Relaxed structures from a DFT study of SiH(NMe2)3 adsorbed on dried amorphous SiO2, with strained, exposed Si and 1.4 free OH per nm²

They can include metastable forms and reference structures, such as a clean host or a free molecule. Learned potentials proposed many of the starting structures, and made any amorphous part.

A slab (C6H27N3O58Si30), relaxed in r2SCAN+rVV10 with the first 34 atoms held:
124
Lattice="12.0481 0 0 -0.1842 12.0409 0 0 0 31" pbc="T T F"
H 6.495 8.504 5
H 1.397 2.37 5.221
H 5.891 4.253 5.189
H 11.44 11.547 5.236
O 0.269 11.591 5.618
O 0.771 2.226 5.933
O 8.161 3.645 6.092
H 10.633 4.226 6.212
Si 6.606 3.958 6.436
Si 6.571 8.685 6.449
Si 0.771 0.764 6.654
O 7.192 10.182 6.744
H 2.94 4.14 6.884
Si 9.444 3.98 7.027
O 5.941 2.668 7.147
O 7.549 7.546 7.092
O 5.076 8.57 7.086
O 2.237 0.405 7.21
O 6.488 5.182 7.481
O 9.145 0.083 7.704
O 11.695 0.874 7.784
O 9.067 5.368 7.81
O 3.884 10.753 7.875
O 9.703 2.679 7.951
Si 7.654 6.183 7.968
Si 7.948 10.878 8
Si 3.326 0.06 8.346
Si 10.2 1.178 8.301
Si 4.285 9.267 8.312
O 8.806 9.659 8.647
O 2.967 8.441 8.835
O 6.863 11.426 9.101
O 5.329 9.28 9.562
O 2.308 11.819 9.685
Si 2.985 4.279 8.367
O 3.05 5.874 8.547
Si 5.358 2.499 8.632
O 4.488 1.141 8.658
O 4.35 3.692 9.015
O 1.757 3.615 9.225
O 7.38 6.424 9.543
O 6.671 2.634 9.562
Si 2.861 7.043 9.617
O 10.418 1.043 9.88
Si 9.165 9.521 10.245
O 1.42 6.8 10.328
O 10.644 10.078 10.539
O 9.212 3.188 10.719
O 4.105 7.123 10.669
Si 7.117 11.616 10.687
Si 7.723 2.538 10.767
Si 1.372 3.284 10.78
O 9.029 7.998 10.777
O 8.075 0.966 10.942
O 11.828 3.064 10.916
Si 10.479 2.176 11.037
Si 7.74 7.037 10.992
Si 5.052 8.426 10.951
O 8.064 10.377 11.079
Si 2.045 0.281 11.162
O 2.133 1.919 11.262
O 6.46 7.894 11.524
O 0.333 11.889 11.451
O 1.772 4.595 11.7
O 5.84 11.809 11.676
Si 1.216 6.138 11.799
Si 11.371 10.681 11.865
O 4.308 9.366 12.027
O 7.009 3.106 12.077
O 8.049 5.907 12.107
O 2.847 11.631 12.255
O 10.39 1.424 12.446
O 11.749 6.087 12.393
O 0.328 9.488 12.365
O 1.961 7.245 12.76
O 10.219 11.119 12.925
Si 3.626 10.434 13.027
Si 6.3 0.046 13.295
Si 1.214 8.581 13.366
Si 9.441 0.44 13.454
O 7.714 11.696 13.472
Si 7.404 2.737 13.608
Si 8.21 5.749 13.722
H 0.837 2.755 13.77
O 6.193 1.592 13.894
O 2.47 9.56 13.871
O 4.861 11.157 13.893
O 8.731 1.932 13.991
Si 11.361 6.42 13.956
O 9.757 6.15 14.104
O 7.673 4.259 14.213
H 2.714 1.289 14.283
H 6.414 6.928 14.322
O 0.029 7.877 14.313
H 11.303 2.449 14.468
O 7.35 6.87 14.524
C 0.324 2.376 14.661
H -0.127 10.464 14.769
N 0.732 1.02 14.947
H 9.488 9.999 14.861
O 0.032 5.422 15.02
C 2.174 0.93 15.164
H 11.612 4.603 15.185
N 10.062 0.027 15.26
H 2.291 11.938 15.35
H 0.609 3.031 15.497
Si 11.698 11.727 15.471
C 9.26 10.735 15.627
H 8.182 10.857 15.697
H 2.487 1.535 16.026
H 10.054 1.964 16.159
C 9.624 0.98 16.324
H 8.54 1.069 16.3
H 9.654 10.417 16.593
H -0.074 9.285 16.794
N 0.007 11.361 17.097
H 9.936 0.592 17.295
H 0.479 1.322 17.643
C 0.083 10.001 17.601
H 1.069 9.807 18.04
C 0.498 0.327 18.091
H 11.378 9.813 18.378
H 1.498 0.166 18.515
H 11.829 0.314 18.923

A slab (C6H27N3O58Si30), relaxed in r2SCAN+rVV10 with the first 34 atoms held:
124
Lattice="12.0481 0 0 -0.1842 12.0409 0 0 0 31" pbc="T T F"
H 6.495 8.504 5
H 1.397 2.37 5.221
H 5.891 4.253 5.189
H 11.44 11.547 5.236
O 0.269 11.591 5.618
O 0.771 2.226 5.933
O 8.161 3.645 6.092
H 10.633 4.226 6.212
Si 6.606 3.958 6.436
Si 6.571 8.685 6.449
Si 0.771 0.764 6.654
O 7.192 10.182 6.744
H 2.94 4.14 6.884
Si 9.444 3.98 7.027
O 5.941 2.668 7.147
O 7.549 7.546 7.092
O 5.076 8.57 7.086
O 2.237 0.405 7.21
O 6.488 5.182 7.481
O 9.145 0.083 7.704
O 11.695 0.874 7.784
O 9.067 5.368 7.81
O 3.884 10.753 7.875
O 9.703 2.679 7.951
Si 7.654 6.183 7.968
Si 7.948 10.878 8
Si 3.326 0.06 8.346
Si 10.2 1.178 8.301
Si 4.285 9.267 8.312
O 8.806 9.659 8.647
O 2.967 8.441 8.835
O 6.863 11.426 9.101
O 5.329 9.28 9.562
O 2.308 11.819 9.685
Si 3.012 4.279 8.365
O 3.079 5.873 8.54
Si 5.366 2.488 8.629
O 4.485 1.139 8.658
O 4.376 3.692 9.021
O 1.787 3.611 9.216
O 6.703 2.571 9.525
O 7.37 6.422 9.541
Si 2.867 7.038 9.609
O 10.403 1.049 9.883
Si 9.167 9.506 10.24
O 1.415 6.791 10.294
O 10.656 10.045 10.532
O 9.191 3.187 10.74
O 4.102 7.122 10.67
Si 7.12 11.603 10.693
Si 7.71 2.525 10.767
O 11.819 3.104 10.842
Si 1.372 3.287 10.763
O 9.024 7.986 10.773
O 8.075 0.955 10.996
Si 10.488 2.203 11.021
Si 7.729 7.034 10.991
Si 5.044 8.429 10.954
O 8.073 10.368 11.077
Si 2.04 0.272 11.166
O 2.099 1.911 11.259
O 6.455 7.898 11.524
O 0.333 11.855 11.454
O 1.758 4.599 11.688
O 5.857 11.764 11.699
Si 1.192 6.138 11.766
Si 11.339 10.677 11.866
O 6.911 3.13 12.014
O 4.284 9.36 12.026
O 8.04 5.9 12.101
O 11.714 6.1 12.335
O 2.833 11.628 12.273
O 10.485 1.469 12.44
O 0.242 9.497 12.478
O 1.93 7.249 12.726
O 10.139 11.146 12.858
Si 3.609 10.421 13.042
Si 6.302 0.016 13.321
Si 9.446 0.498 13.384
Si 1.183 8.553 13.391
Si 7.309 2.744 13.54
O 7.721 11.7 13.555
Si 8.192 5.717 13.712
O 8.671 1.971 13.803
O 6.141 1.582 13.858
Si 11.355 6.35 13.921
O 2.443 9.54 13.875
O 4.854 11.127 13.906
O 9.748 6.092 14.098
O 7.598 4.244 14.185
O 0.03 7.79 14.343
H 6.38 6.786 14.423
O 7.332 6.827 14.529
H 11.437 2.126 14.6
H 9.09 9.889 14.57
H -0.018 11.871 14.573
H 11.739 4.384 14.871
O 0.062 5.268 14.879
N 10.266 0.451 15.137
H 10.966 10.541 15.073
H 7.579 9.236 15.174
C 11.252 11.566 15.274
C 10.811 1.823 15.441
C 8.6 9.504 15.459
H 9.998 2.533 15.558
H 9.104 8.584 15.773
H 7.925 1.02 16.192
H 11.645 11.645 16.289
H 11.405 1.772 16.353
Si 9.034 0.094 16.49
N 8.604 10.462 16.557
H 6.888 9.633 17.476
C 7.918 9.917 17.723
H 8.646 2.454 17.912
N 9.65 0.613 17.991
H 8.436 9.018 18.078
H 10.537 10.896 18.377
C 9.386 1.936 18.523
H 7.891 10.642 18.536
H 10.296 2.552 18.551
H 11.57 0.344 18.844
C 10.404 11.894 18.794
H 8.998 1.871 19.547
H 10.037 11.789 19.822

A slab (C6H27N3O58Si30), relaxed in r2SCAN+rVV10 with the first 34 atoms held:
124
Lattice="12.0481 0 0 -0.1842 12.0409 0 0 0 31" pbc="T T F"
H 6.495 8.504 5
H 1.397 2.37 5.221
H 5.891 4.253 5.189
H 11.44 11.547 5.236
O 0.269 11.591 5.618
O 0.771 2.226 5.933
O 8.161 3.645 6.092
H 10.633 4.226 6.212
Si 6.606 3.958 6.436
Si 6.571 8.685 6.449
Si 0.771 0.764 6.654
O 7.192 10.182 6.744
H 2.94 4.14 6.884
Si 9.444 3.98 7.027
O 5.941 2.668 7.147
O 7.549 7.546 7.092
O 5.076 8.57 7.086
O 2.237 0.405 7.21
O 6.488 5.182 7.481
O 9.145 0.083 7.704
O 11.695 0.874 7.784
O 9.067 5.368 7.81
O 3.884 10.753 7.875
O 9.703 2.679 7.951
Si 7.654 6.183 7.968
Si 7.948 10.878 8
Si 3.326 0.06 8.346
Si 10.2 1.178 8.301
Si 4.285 9.267 8.312
O 8.806 9.659 8.647
O 2.967 8.441 8.835
O 6.863 11.426 9.101
O 5.329 9.28 9.562
O 2.308 11.819 9.685
Si 2.986 4.28 8.367
O 3.051 5.874 8.548
Si 5.358 2.499 8.632
O 4.487 1.141 8.659
O 4.351 3.692 9.015
O 1.758 3.615 9.225
O 7.38 6.424 9.543
O 6.672 2.633 9.562
Si 2.861 7.043 9.617
O 10.419 1.044 9.88
Si 9.165 9.52 10.244
O 1.42 6.8 10.328
O 10.645 10.078 10.538
O 9.212 3.188 10.719
O 4.105 7.124 10.67
Si 7.118 11.616 10.687
Si 7.724 2.538 10.766
Si 1.373 3.284 10.779
O 9.03 7.998 10.777
O 8.077 0.966 10.942
O 11.828 3.065 10.914
Si 10.48 2.177 11.036
Si 7.74 7.037 10.992
Si 5.052 8.427 10.951
O 8.065 10.377 11.08
Si 2.046 0.282 11.162
O 2.134 1.919 11.262
O 6.461 7.895 11.524
O 0.334 11.889 11.451
O 1.772 4.596 11.7
O 5.843 11.809 11.678
Si 1.217 6.138 11.8
Si 11.372 10.682 11.864
O 4.308 9.366 12.027
O 7.009 3.106 12.076
O 8.048 5.907 12.107
O 2.849 11.632 12.255
O 10.393 1.425 12.445
O 11.749 6.087 12.394
O 0.329 9.488 12.362
O 1.962 7.245 12.76
O 10.22 11.12 12.924
Si 3.628 10.435 13.027
Si 6.303 0.045 13.297
Si 1.215 8.583 13.364
Si 9.445 0.442 13.454
O 7.717 11.697 13.476
Si 7.405 2.737 13.607
Si 8.209 5.75 13.723
H 0.861 2.759 13.756
O 6.194 1.591 13.894
O 2.471 9.561 13.87
O 4.863 11.157 13.893
O 8.733 1.933 13.99
Si 11.36 6.423 13.955
O 9.756 6.155 14.102
O 7.672 4.259 14.212
H 2.734 1.295 14.275
H 6.407 6.906 14.348
O 0.029 7.88 14.312
H 11.323 2.454 14.445
O 7.349 6.869 14.526
C 0.344 2.382 14.645
H -0.12 10.473 14.75
N 0.75 1.027 14.937
H 9.497 10.011 14.875
O 0.029 5.426 15.022
C 2.193 0.939 15.156
H 11.608 4.606 15.184
N 10.079 0.04 15.258
H 2.31 11.948 15.346
H 0.624 3.039 15.481
Si 11.716 11.734 15.458
C 9.274 10.752 15.636
H 8.198 10.878 15.711
H 2.504 1.547 16.016
H 10.084 1.983 16.141
C 9.655 1.002 16.32
H 8.571 1.092 16.308
H 9.673 10.441 16.603
H -0.05 9.286 16.767
N 0.036 11.36 17.08
H 9.979 0.621 17.289
H 0.517 1.318 17.633
C 0.115 9.998 17.577
H 1.104 9.801 18.006
C 0.542 0.321 18.075
H 11.416 9.807 18.36
H 1.546 0.157 18.484
H 11.883 0.303 18.916

A slab (C6H27N3O58Si30), relaxed in r2SCAN+rVV10 with the first 34 atoms held:
124
Lattice="12.0481 0 0 -0.1842 12.0409 0 0 0 31" pbc="T T F"
H 6.495 8.504 5
H 1.397 2.37 5.221
H 5.891 4.253 5.189
H 11.44 11.547 5.236
O 0.269 11.591 5.618
O 0.771 2.226 5.933
O 8.161 3.645 6.092
H 10.633 4.226 6.212
Si 6.606 3.958 6.436
Si 6.571 8.685 6.449
Si 0.771 0.764 6.654
O 7.192 10.182 6.744
H 2.94 4.14 6.884
Si 9.444 3.98 7.027
O 5.941 2.668 7.147
O 7.549 7.546 7.092
O 5.076 8.57 7.086
O 2.237 0.405 7.21
O 6.488 5.182 7.481
O 9.145 0.083 7.704
O 11.695 0.874 7.784
O 9.067 5.368 7.81
O 3.884 10.753 7.875
O 9.703 2.679 7.951
Si 7.654 6.183 7.968
Si 7.948 10.878 8
Si 3.326 0.06 8.346
Si 10.2 1.178 8.301
Si 4.285 9.267 8.312
O 8.806 9.659 8.647
O 2.967 8.441 8.835
O 6.863 11.426 9.101
O 5.329 9.28 9.562
O 2.308 11.819 9.685
Si 3.012 4.279 8.365
O 3.08 5.873 8.539
Si 5.366 2.488 8.629
O 4.485 1.139 8.658
O 4.376 3.692 9.021
O 1.786 3.612 9.217
O 6.704 2.572 9.524
O 7.37 6.423 9.541
Si 2.867 7.038 9.608
O 10.402 1.048 9.883
Si 9.166 9.508 10.241
O 1.416 6.791 10.293
O 10.654 10.047 10.535
O 9.192 3.187 10.74
O 4.102 7.122 10.67
Si 7.119 11.604 10.693
Si 7.709 2.526 10.767
O 11.818 3.102 10.843
Si 1.371 3.287 10.763
O 9.023 7.988 10.773
O 8.074 0.956 10.996
Si 10.487 2.202 11.021
Si 7.729 7.034 10.991
Si 5.044 8.429 10.954
O 8.071 10.369 11.078
Si 2.038 0.272 11.165
O 2.099 1.911 11.259
O 6.454 7.897 11.526
O 0.332 11.856 11.455
O 1.755 4.599 11.689
O 5.853 11.767 11.696
Si 1.19 6.139 11.765
Si 11.337 10.679 11.869
O 6.91 3.135 12.011
O 4.284 9.36 12.027
O 8.042 5.899 12.099
O 11.711 6.102 12.332
O 2.831 11.627 12.273
O 10.484 1.468 12.441
O 0.242 9.499 12.479
O 1.928 7.25 12.726
O 10.139 11.146 12.865
Si 3.607 10.421 13.042
Si 6.298 0.02 13.318
Si 9.442 0.498 13.385
Si 1.182 8.554 13.392
Si 7.306 2.749 13.537
O 7.716 11.702 13.553
Si 8.193 5.72 13.711
O 8.668 1.974 13.798
O 6.137 1.587 13.853
Si 11.355 6.35 13.92
O 2.443 9.54 13.875
O 4.852 11.129 13.905
O 9.749 6.089 14.1
O 7.596 4.247 14.184
O 0.028 7.79 14.343
H 6.388 6.833 14.381
O 7.337 6.835 14.523
H 11.459 2.092 14.61
H 9.02 9.888 14.604
H -0.045 11.83 14.619
H 11.759 4.377 14.848
O 0.068 5.267 14.873
N 10.242 0.449 15.145
H 10.901 10.521 15.097
H 7.499 9.269 15.217
C 11.206 11.54 15.305
C 10.813 1.812 15.444
H 10.015 2.542 15.54
C 8.524 9.525 15.5
H 9.014 8.602 15.828
H 7.888 1.057 16.159
H 11.58 11.611 16.327
H 11.391 1.757 16.366
Si 8.987 0.129 16.488
N 8.54 10.501 16.583
H 6.8 9.717 17.5
C 7.834 9.985 17.751
H 8.597 2.52 17.855
N 9.585 0.673 17.987
H 8.331 9.082 18.122
H 10.453 10.957 18.426
C 9.325 2.01 18.486
H 10.239 2.619 18.511
H 7.814 10.722 18.554
C 10.324 11.966 18.817
H 11.494 0.409 18.865
H 8.924 1.972 19.506
H 9.947 11.889 19.844

A slab (C6H27N3O58Si30), relaxed in r2SCAN+rVV10 with the first 34 atoms held:
124
Lattice="12.0481 0 0 -0.1842 12.0409 0 0 0 31" pbc="T T F"
H 6.495 8.504 5
H 1.397 2.37 5.221
H 5.891 4.253 5.189
H 11.44 11.547 5.236
O 0.269 11.591 5.618
O 0.771 2.226 5.933
O 8.161 3.645 6.092
H 10.633 4.226 6.212
Si 6.606 3.958 6.436
Si 6.571 8.685 6.449
Si 0.771 0.764 6.654
O 7.192 10.182 6.744
H 2.94 4.14 6.884
Si 9.444 3.98 7.027
O 5.941 2.668 7.147
O 7.549 7.546 7.092
O 5.076 8.57 7.086
O 2.237 0.405 7.21
O 6.488 5.182 7.481
O 9.145 0.083 7.704
O 11.695 0.874 7.784
O 9.067 5.368 7.81
O 3.884 10.753 7.875
O 9.703 2.679 7.951
Si 7.654 6.183 7.968
Si 7.948 10.878 8
Si 3.326 0.06 8.346
Si 10.2 1.178 8.301
Si 4.285 9.267 8.312
O 8.806 9.659 8.647
O 2.967 8.441 8.835
O 6.863 11.426 9.101
O 5.329 9.28 9.562
O 2.308 11.819 9.685
Si 2.975 4.29 8.352
O 3.066 5.882 8.52
Si 5.339 2.506 8.634
O 4.484 1.141 8.651
O 4.328 3.694 9.008
O 1.735 3.632 9.19
O 7.4 6.397 9.555
Si 2.863 7.04 9.597
O 6.582 2.645 9.656
O 10.458 1.074 9.87
O 1.397 6.811 10.254
Si 9.109 9.521 10.277
O 9.156 3.242 10.55
Si 1.353 3.318 10.746
O 4.093 7.117 10.663
O 10.523 10.164 10.73
Si 7.069 11.616 10.683
Si 7.722 2.511 10.77
O 9.017 7.992 10.781
O 8.111 0.934 10.86
Si 10.443 2.294 10.923
O 11.796 3.157 10.871
Si 7.744 7.001 11.022
Si 5.053 8.413 10.952
O 7.952 10.332 11.083
Si 2.026 0.29 11.161
O 2.079 1.933 11.22
O 6.451 7.857 11.515
O 0.312 11.906 11.498
O 1.757 4.634 11.649
Si 1.189 6.177 11.733
O 5.793 11.913 11.651
O 4.307 9.381 12.004
Si 11.334 10.755 12.013
O 7.201 2.949 12.208
O 8.084 5.894 12.154
O 10.211 1.591 12.339
O 11.726 6.143 12.315
O 2.823 11.638 12.258
H 5.016 4.379 12.454
O 0.222 9.551 12.565
O 1.941 7.302 12.668
H 3.741 5.476 12.986
Si 3.612 10.43 13.019
Si 9.331 0.516 13.234
H 3.855 2.467 13.235
O 10.264 11.33 13.15
Si 6.27 0.059 13.285
C 4.649 4.96 13.309
O 7.703 11.7 13.315
Si 1.203 8.573 13.412
H 5.392 5.721 13.542
Si 7.526 2.642 13.774
Si 8.27 5.707 13.781
H 2.484 3.362 13.912
Si 11.421 6.342 13.925
O 2.475 9.548 13.868
O 4.854 11.157 13.868
O 6.265 1.544 14.01
C 3.498 2.999 14.123
O 9.834 6.099 14.112
O 8.82 1.736 14.254
O 7.86 4.165 14.276
N 4.394 4.096 14.449
O 0.109 7.765 14.368
O 7.36 6.741 14.588
O 0.171 5.226 14.803
H 3.449 2.286 14.946
H 11.802 4.365 14.882
H 3.741 6.708 14.973
H 6.585 6.405 15.142
H 4.751 7.99 15.656
C 4.295 7.015 15.859
Si 4.941 4.328 16.049
H 2.199 4.715 16.183
N 5.339 6.036 16.182
H 6.197 3.642 16.457
H 3.585 7.138 16.687
H 1.763 3.163 16.907
C 2.378 4.065 17.039
N 3.783 3.727 17.149
H 6.487 7.386 17.316
C 6.023 6.403 17.426
H 6.81 5.68 17.646
H 2.017 4.58 17.939
H 3.527 1.903 18.174
H 5.147 2.613 18.28
C 4.082 2.848 18.257
H 5.331 6.439 18.278
H 3.812 3.304 19.218

A slab (C6H27N3O58Si30), relaxed in r2SCAN+rVV10 with the first 34 atoms held:
124
Lattice="12.0481 0 0 -0.1842 12.0409 0 0 0 31" pbc="T T F"
H 6.495 8.504 5
H 1.397 2.37 5.221
H 5.891 4.253 5.189
H 11.44 11.547 5.236
O 0.269 11.591 5.618
O 0.771 2.226 5.933
O 8.161 3.645 6.092
H 10.633 4.226 6.212
Si 6.606 3.958 6.436
Si 6.571 8.685 6.449
Si 0.771 0.764 6.654
O 7.192 10.182 6.744
H 2.94 4.14 6.884
Si 9.444 3.98 7.027
O 5.941 2.668 7.147
O 7.549 7.546 7.092
O 5.076 8.57 7.086
O 2.237 0.405 7.21
O 6.488 5.182 7.481
O 9.145 0.083 7.704
O 11.695 0.874 7.784
O 9.067 5.368 7.81
O 3.884 10.753 7.875
O 9.703 2.679 7.951
Si 7.654 6.183 7.968
Si 7.948 10.878 8
Si 3.326 0.06 8.346
Si 10.2 1.178 8.301
Si 4.285 9.267 8.312
O 8.806 9.659 8.647
O 2.967 8.441 8.835
O 6.863 11.426 9.101
O 5.329 9.28 9.562
O 2.308 11.819 9.685
Si 3.083 4.311 8.332
O 3.148 5.901 8.511
Si 5.373 2.486 8.631
O 4.473 1.151 8.662
O 4.427 3.723 9.014
O 1.859 3.623 9.132
O 7.34 6.396 9.548
O 6.684 2.558 9.556
Si 2.866 7.038 9.591
O 10.434 1.143 9.891
O 1.388 6.777 10.21
Si 9.082 9.444 10.254
O 11.779 3.375 10.474
Si 1.339 3.356 10.64
O 10.546 10.017 10.564
O 9.123 3.234 10.715
O 4.056 7.139 10.696
Si 7.107 11.568 10.719
Si 7.71 2.43 10.769
O 8.957 7.927 10.796
O 8.14 0.879 10.904
Si 10.541 2.43 10.872
Si 7.661 6.964 11.032
Si 5.002 8.445 10.971
Si 1.926 0.307 11.092
O 7.997 10.292 11.114
O 1.934 1.939 11.19
O 0.23 11.854 11.241
O 6.398 7.869 11.547
O 1.752 4.608 11.621
Si 1.144 6.128 11.677
Si 11.326 10.691 11.798
O 5.897 11.741 11.803
O 4.202 9.414 12.002
O 6.94 2.826 12.11
O 7.958 5.815 12.139
O 11.665 6.069 12.227
O 2.596 11.604 12.238
O 10.851 1.956 12.375
O 0.18 9.495 12.416
O 1.853 7.23 12.664
O 10.302 11.401 12.851
Si 3.37 10.405 12.997
Si 1.067 8.508 13.336
Si 10.307 0.873 13.461
Si 5.872 11.841 13.459
Si 7.503 2.382 13.566
O 8.776 1.386 13.694
Si 8.229 5.455 13.724
Si 11.338 6.254 13.831
O 2.297 9.48 13.854
O 4.427 11.229 13.925
O 6.298 1.333 14.038
O 9.767 5.952 14.032
O 6.994 10.826 14.016
O 7.964 3.862 14.128
O -0.067 7.735 14.265
H 5.304 8.731 14.256
O 0.055 5.136 14.731
O 7.23 6.25 14.692
H 11.785 11.029 14.827
N 11.143 0.913 14.923
H 7.309 7.212 14.877
H 0.95 5.34 15.008
H 1.096 0.266 15.212
H 10.449 2.859 15.332
C 5.38 8.503 15.317
H 9.009 10.054 15.343
H 5.158 7.441 15.443
C -0.123 11.968 15.361
Si 7.553 10.275 15.456
H 0.115 2.618 15.649
C 11.18 2.139 15.702
N 6.745 8.767 15.777
H 4.621 9.08 15.86
H 11.795 11.762 16.431
H 9.441 0.111 16.635
H 8.175 1.341 16.705
N 7.32 11.369 16.743
H 10.953 1.934 16.756
H 5.781 0.553 16.904
H 5.298 10.854 16.988
C 8.474 0.35 17.078
H 6.809 7.161 17.131
C 6.977 8.241 17.124
C 5.998 11.641 17.275
H 8.008 8.428 17.429
H 6.316 8.703 17.869
H 8.594 0.427 18.166
H 6.023 11.689 18.37

A slab (C6H27N3O58Si30), relaxed in r2SCAN+rVV10 with the first 34 atoms held:
124
Lattice="12.0481 0 0 -0.1842 12.0409 0 0 0 31" pbc="T T F"
H 6.495 8.504 5
H 1.397 2.37 5.221
H 5.891 4.253 5.189
H 11.44 11.547 5.236
O 0.269 11.591 5.618
O 0.771 2.226 5.933
O 8.161 3.645 6.092
H 10.633 4.226 6.212
Si 6.606 3.958 6.436
Si 6.571 8.685 6.449
Si 0.771 0.764 6.654
O 7.192 10.182 6.744
H 2.94 4.14 6.884
Si 9.444 3.98 7.027
O 5.941 2.668 7.147
O 7.549 7.546 7.092
O 5.076 8.57 7.086
O 2.237 0.405 7.21
O 6.488 5.182 7.481
O 9.145 0.083 7.704
O 11.695 0.874 7.784
O 9.067 5.368 7.81
O 3.884 10.753 7.875
O 9.703 2.679 7.951
Si 7.654 6.183 7.968
Si 7.948 10.878 8
Si 3.326 0.06 8.346
Si 10.2 1.178 8.301
Si 4.285 9.267 8.312
O 8.806 9.659 8.647
O 2.967 8.441 8.835
O 6.863 11.426 9.101
O 5.329 9.28 9.562
O 2.308 11.819 9.685
Si 3.088 4.314 8.33
O 3.165 5.904 8.502
Si 5.373 2.484 8.63
O 4.473 1.15 8.662
O 4.428 3.721 9.016
O 1.861 3.63 9.13
O 7.34 6.397 9.547
O 6.685 2.554 9.554
Si 2.87 7.034 9.586
O 10.432 1.145 9.893
O 1.392 6.758 10.195
Si 9.082 9.445 10.254
O 11.781 3.375 10.469
Si 1.342 3.359 10.636
O 10.546 10.02 10.566
O 9.122 3.237 10.713
O 4.057 7.138 10.693
Si 7.106 11.569 10.719
Si 7.71 2.431 10.768
O 8.956 7.928 10.796
O 8.14 0.88 10.909
Si 10.541 2.436 10.867
Si 7.659 6.967 11.031
Si 5 8.446 10.971
Si 1.926 0.308 11.091
O 7.998 10.294 11.115
O 1.933 1.941 11.187
O 0.226 11.861 11.241
O 6.397 7.873 11.547
O 1.75 4.606 11.624
Si 1.146 6.129 11.672
Si 11.325 10.695 11.799
O 5.895 11.742 11.801
O 4.199 9.416 12.001
O 6.939 2.831 12.107
O 7.954 5.816 12.137
O 11.66 6.07 12.206
O 2.592 11.603 12.238
O 10.848 1.975 12.38
O 0.174 9.509 12.433
O 1.847 7.252 12.635
O 10.296 11.413 12.846
Si 3.365 10.402 12.998
Si 1.063 8.505 13.339
Si 10.299 0.88 13.454
Si 5.867 11.842 13.457
Si 7.495 2.387 13.565
O 8.774 1.395 13.7
Si 8.228 5.46 13.722
Si 11.347 6.251 13.815
O 2.293 9.481 13.857
O 4.423 11.231 13.923
O 6.295 1.335 14.034
O 9.773 5.939 14.024
O 6.992 10.831 14.016
O 7.963 3.864 14.128
H 5.302 8.726 14.25
O -0.077 7.728 14.253
H 11.973 4.282 14.659
O 0.177 5.207 14.695
O 7.237 6.255 14.695
H 11.79 11.045 14.811
N 11.143 0.926 14.916
H 7.308 7.218 14.879
H 1.095 0.278 15.219
H 10.428 2.856 15.346
C 5.376 8.502 15.311
H 9.005 10.057 15.341
H 5.151 7.441 15.44
C -0.124 11.977 15.356
Si 7.548 10.274 15.455
C 11.165 2.136 15.712
H 0.115 2.598 15.709
N 6.741 8.766 15.772
H 4.617 9.081 15.852
H 11.783 11.76 16.422
H 9.446 0.084 16.659
H 8.194 1.331 16.717
N 7.316 11.367 16.743
H 10.919 1.926 16.76
H 5.787 0.566 16.899
H 5.288 10.868 16.972
C 8.477 0.335 17.091
H 6.797 7.162 17.13
C 6.971 8.241 17.121
C 5.993 11.647 17.267
H 8.004 8.422 17.425
H 6.312 8.708 17.865
H 8.586 0.409 18.18
H 6.011 11.69 18.363
